Relaxed structures: F-43m SiC(110) on I4/mmm Ca4As2O(001)

6 cells of SiC(110) on 4 of Ca4As2O(001), with [1-10] along [1-10]; the film is strained by +4.1% and −1.8% in the plane and +0.5% along its normal. The learned potential PET-MAD placed the film on the substrate, for up to three pairs of terminations. DFT then relaxed up to 6 Å on each side of the interface, with the rest of the substrate held and the rest of the film rigid, and the same atoms of each slab alone.

The interface (24 As, 72 C, 48 Ca, 12 O and 72 Si atoms), relaxed in r2SCAN+rVV10:
228
Lattice="4.5304 4.5304 0 -9.0607 9.0607 0 0 0 53.76" pbc="T T F"
Ca 0.002 0.004 7.165
Ca -4.529 4.535 7.165
Ca 0.002 4.535 7.165
Ca -4.529 9.065 7.165
As 2.263 2.263 7.571
As -2.268 6.793 7.571
As 2.263 6.793 7.571
As -2.268 11.324 7.571
O -0.001 4.529 9.636
O 4.53 4.529 9.636
O -4.531 9.06 9.636
O -0.001 9.06 9.636
Ca -0.003 2.265 9.686
Ca -2.268 4.53 9.683
Ca 2.263 4.53 9.683
Ca -4.533 6.796 9.686
Ca -0.003 6.795 9.686
Ca -6.798 9.061 9.683
Ca -2.268 9.061 9.683
Ca -4.533 11.326 9.686
As -2.265 2.265 11.784
As 2.265 2.265 11.784
As -6.796 6.796 11.784
As -2.265 6.796 11.784
Ca 0 0 12.313
Ca -4.53 4.53 12.313
Ca 0 4.53 12.313
Ca -4.53 9.061 12.313
Ca -2.265 2.265 14.729
Ca 2.265 2.265 14.729
Ca -6.795 6.795 14.729
Ca -2.265 6.796 14.729
As 0 0 15.258
As -4.53 4.53 15.258
As 0 4.53 15.258
As -4.53 9.061 15.258
O -2.265 2.265 17.36
Ca 0 2.265 17.36
O 2.265 2.265 17.36
Ca -2.265 4.53 17.36
Ca 2.265 4.53 17.36
O -6.795 6.795 17.36
Ca -4.53 6.796 17.36
O -2.265 6.796 17.36
Ca 0 6.795 17.36
Ca -6.795 9.061 17.36
Ca -2.265 9.061 17.36
Ca -4.53 11.326 17.36
As 0 0 19.463
As -4.53 4.53 19.463
As 0 4.53 19.463
As -4.53 9.061 19.463
Ca -2.265 2.265 19.992
Ca 2.265 2.265 19.992
Ca -6.795 6.795 19.992
Ca -2.265 6.796 19.992
Ca 0 0 22.407
Ca -4.53 4.53 22.407
Ca 0 4.53 22.407
Ca -4.53 9.061 22.407
As -2.265 2.265 22.937
As 2.265 2.265 22.937
As -6.795 6.795 22.937
As -2.265 6.796 22.937
O 0.005 4.53 24.831
O -4.531 9.065 24.797
Ca -0.006 2.29 24.912
Ca 2.235 4.532 24.931
O 4.497 4.561 24.924
Ca -6.774 9.022 24.899
Ca -4.484 11.305 24.888
O -4.487 4.497 25.112
Ca -2.241 4.567 25.124
Ca -4.546 6.804 25.081
Ca -0.025 6.78 25.14
Ca -2.264 9.09 25.078
As -6.884 6.899 26.932
As -6.591 11.147 26.978
As -2.154 2.217 27.231
Ca 4.457 4.539 27.331
As -2.517 7.085 27.295
Ca -4.619 9.153 27.57
Ca -4.352 4.369 27.789
Ca 0.562 3.692 28.165
C 0.773 1.556 29.69
Si -2.642 2.736 29.671
C 3.075 3.841 29.683
C -2.264 4.559 29.695
C 0.062 6.927 29.7
C -5.172 7.642 29.717
Si -3.336 7.958 29.726
C -3.016 9.789 29.718
Si -6.467 11.093 29.671
Si -5.886 5.981 29.866
Si -0.659 5.312 30.033
Si -8.816 8.909 30.062
C -1.85 1.939 31.201
Si -0.001 2.337 31.209
C 0.395 4.234 31.169
Si 2.289 4.619 31.196
C -4.904 5.008 31.186
Si -3.026 5.342 31.208
C -2.557 7.184 31.237
Si -0.717 7.666 31.216
Si -5.969 8.397 31.197
C -5.641 10.264 31.18
Si -3.772 10.593 31.194
C -7.854 7.951 31.26
C 0.779 1.588 32.774
Si -2.623 2.717 32.767
C 3.039 3.847 32.772
C -2.253 4.591 32.781
Si -0.376 5.002 32.794
Si -5.66 5.76 32.786
C 0.033 6.88 32.784
C -5.251 7.63 32.783
Si -3.367 7.994 32.771
Si -8.662 8.757 32.809
C -3.001 9.879 32.781
Si -6.405 11.031 32.758
C -1.856 1.952 34.314
Si 0.019 2.34 34.321
C 0.406 4.22 34.314
Si 2.287 4.607 34.319
C -4.88 4.978 34.316
Si -3.002 5.359 34.322
C -2.609 7.236 34.322
Si -0.734 7.63 34.324
C -7.894 7.991 34.331
Si -6.013 8.385 34.321
C -5.637 10.264 34.309
Si -3.758 10.64 34.32
C 0.783 1.579 35.866
Si -2.624 2.72 35.866
C 3.048 3.844 35.866
C -2.237 4.599 35.866
Si -0.359 4.985 35.866
Si -5.645 5.74 35.866
C 0.028 6.864 35.866
C -5.258 7.619 35.866
Si -3.379 8.005 35.866
Si -8.665 8.761 35.866
C -2.992 9.884 35.866
Si -6.4 11.026 35.866
C -1.86 1.956 37.411
Si 0.018 2.343 37.411
C 0.405 4.221 37.411
Si 2.284 4.608 37.411
C -4.88 4.976 37.411
Si -3.002 5.363 37.411
C -2.615 7.242 37.411
Si -0.737 7.628 37.411
C -7.9 7.997 37.411
Si -6.022 8.383 37.411
C -5.635 10.262 37.411
Si -3.757 10.648 37.411
C 0.783 1.579 38.956
Si -2.624 2.72 38.957
C 3.048 3.844 38.956
C -2.237 4.599 38.956
Si -0.359 4.985 38.957
Si -5.645 5.74 38.957
C 0.028 6.864 38.956
C -5.258 7.619 38.956
Si -3.379 8.005 38.957
Si -8.665 8.761 38.957
C -2.992 9.884 38.956
Si -6.4 11.026 38.957
C -1.86 1.956 40.502
Si 0.018 2.343 40.502
C 0.405 4.221 40.502
Si 2.284 4.608 40.502
C -4.88 4.976 40.502
Si -3.002 5.363 40.502
C -2.615 7.242 40.502
Si -0.737 7.628 40.502
C -7.9 7.997 40.502
Si -6.022 8.383 40.502
C -5.635 10.262 40.502
Si -3.757 10.648 40.502
C 0.786 1.576 42.043
Si -2.622 2.719 42.045
C 3.051 3.841 42.043
C -2.234 4.596 42.043
Si -0.357 4.984 42.045
Si -5.643 5.739 42.045
C 0.031 6.861 42.043
C -5.254 7.616 42.043
Si -3.377 8.004 42.045
Si -8.663 8.759 42.045
C -2.989 9.881 42.043
Si -6.397 11.024 42.045
C -1.863 1.957 43.591
Si 0.017 2.343 43.567
C 0.402 4.223 43.591
Si 2.282 4.608 43.567
C -4.883 4.978 43.591
Si -3.003 5.363 43.567
C -2.618 7.243 43.591
Si -0.738 7.628 43.567
C -7.903 7.998 43.591
Si -6.024 8.383 43.567
C -5.638 10.263 43.591
Si -3.758 10.648 43.567
C 0.805 1.554 45.147
C 3.07 3.819 45.147
C -2.215 4.574 45.147
C 0.05 6.839 45.147
C -5.235 7.594 45.147
C -2.97 9.859 45.147
Si -2.622 2.715 45.174
Si -0.357 4.981 45.174
Si -5.643 5.736 45.174
Si -3.377 8.001 45.174
Si -8.663 8.756 45.174
Si -6.398 11.021 45.174
Si -0.139 2.496 46.43
Si 2.127 4.761 46.43
Si -3.159 5.516 46.43
Si -0.894 7.782 46.43
Si -6.179 8.537 46.43
Si -3.914 10.802 46.43
C -1.816 1.908 46.639
C 0.449 4.173 46.639
C -4.836 4.929 46.639
C -2.571 7.194 46.639
C -7.856 7.949 46.639
C -5.591 10.214 46.639

The strained slab of F-43m SiC(110) alone (72 C and 72 Si atoms), relaxed in r2SCAN+rVV10:
144
Lattice="4.5304 4.5304 0 -9.0607 9.0607 0 0 0 30.24" pbc="T T F"
C 0.822 1.552 6.643
C 3.087 3.817 6.643
C -2.198 4.572 6.643
C 0.067 6.837 6.643
C -5.219 7.592 6.643
C -2.953 9.857 6.643
Si -2.768 2.876 6.856
Si -0.503 5.141 6.856
Si -5.788 5.896 6.856
Si -3.523 8.161 6.856
Si -8.808 8.917 6.857
Si -6.543 11.182 6.857
Si 0.025 2.349 8.117
Si 2.291 4.614 8.117
Si -2.995 5.368 8.117
Si -0.73 7.633 8.117
Si -6.015 8.389 8.117
Si -3.75 10.654 8.117
C -1.835 1.944 8.152
C 0.43 4.209 8.152
C -4.856 4.964 8.152
C -2.591 7.229 8.152
C -7.876 7.984 8.152
C -5.61 10.249 8.152
C 0.782 1.591 9.711
Si -2.623 2.731 9.726
C 3.047 3.856 9.711
C -2.238 4.611 9.711
Si -0.358 4.996 9.726
Si -5.643 5.751 9.726
C 0.027 6.877 9.711
C -5.258 7.631 9.711
Si -3.378 8.016 9.726
Si -8.663 8.772 9.726
C -2.993 9.897 9.711
Si -6.398 11.037 9.726
C -1.851 1.96 11.259
Si 0.027 2.347 11.255
C 0.414 4.225 11.259
Si 2.292 4.612 11.255
C -4.872 4.98 11.259
Si -2.993 5.367 11.255
C -2.607 7.245 11.259
Si -0.728 7.632 11.255
C -7.892 8 11.259
Si -6.014 8.387 11.255
C -5.627 10.265 11.259
Si -3.748 10.652 11.255
C 0.789 1.585 12.804
Si -2.619 2.727 12.804
C 3.054 3.851 12.804
C -2.232 4.606 12.804
Si -0.353 4.992 12.804
Si -5.639 5.747 12.804
C 0.034 6.871 12.804
C -5.252 7.626 12.804
Si -3.374 8.012 12.804
Si -8.659 8.767 12.804
C -2.987 9.891 12.804
Si -6.394 11.033 12.804
C -1.854 1.963 14.349
Si 0.024 2.349 14.349
C 0.411 4.228 14.349
Si 2.289 4.614 14.349
C -4.874 4.983 14.349
Si -2.996 5.37 14.349
C -2.609 7.248 14.349
Si -0.731 7.635 14.349
C -7.895 8.003 14.349
Si -6.016 8.39 14.349
C -5.629 10.268 14.349
Si -3.751 10.655 14.349
C 0.789 1.585 15.894
Si -2.619 2.727 15.894
C 3.054 3.851 15.894
C -2.232 4.606 15.894
Si -0.353 4.992 15.894
Si -5.639 5.747 15.894
C 0.034 6.871 15.894
C -5.252 7.626 15.894
Si -3.374 8.012 15.894
Si -8.659 8.767 15.894
C -2.987 9.891 15.894
Si -6.394 11.033 15.894
C -1.854 1.963 17.439
Si 0.024 2.349 17.439
C 0.411 4.228 17.439
Si 2.289 4.614 17.439
C -4.874 4.983 17.439
Si -2.996 5.37 17.439
C -2.609 7.248 17.439
Si -0.731 7.635 17.439
C -7.895 8.003 17.439
Si -6.016 8.39 17.439
C -5.629 10.268 17.439
Si -3.751 10.655 17.439
C 0.792 1.582 18.98
Si -2.617 2.725 18.983
C 3.057 3.848 18.98
C -2.228 4.603 18.98
Si -0.351 4.99 18.983
Si -5.637 5.746 18.983
C 0.037 6.868 18.98
C -5.249 7.623 18.98
Si -3.372 8.011 18.983
Si -8.657 8.766 18.983
C -2.983 9.888 18.98
Si -6.392 11.031 18.983
C -1.857 1.964 20.528
Si 0.023 2.349 20.505
C 0.408 4.229 20.528
Si 2.288 4.615 20.505
C -4.877 4.984 20.528
Si -2.998 5.37 20.505
C -2.612 7.249 20.528
Si -0.732 7.635 20.505
C -7.898 8.005 20.528
Si -6.018 8.39 20.505
C -5.632 10.27 20.528
Si -3.753 10.655 20.505
C 0.811 1.56 22.085
Si -2.617 2.722 22.112
C 3.076 3.826 22.085
C -2.21 4.581 22.085
Si -0.352 4.987 22.112
Si -5.637 5.742 22.112
C 0.056 6.846 22.085
C -5.23 7.601 22.085
Si -3.372 8.007 22.112
Si -8.657 8.762 22.112
C -2.965 9.866 22.085
Si -6.392 11.028 22.112
Si -0.133 2.503 23.367
Si 2.132 4.768 23.367
Si -3.153 5.523 23.367
Si -0.888 7.788 23.367
Si -6.173 8.543 23.367
Si -3.908 10.809 23.367
C -1.81 1.915 23.577
C 0.455 4.18 23.577
C -4.831 4.935 23.577
C -2.565 7.2 23.577
C -7.851 7.956 23.577
C -5.586 10.221 23.577
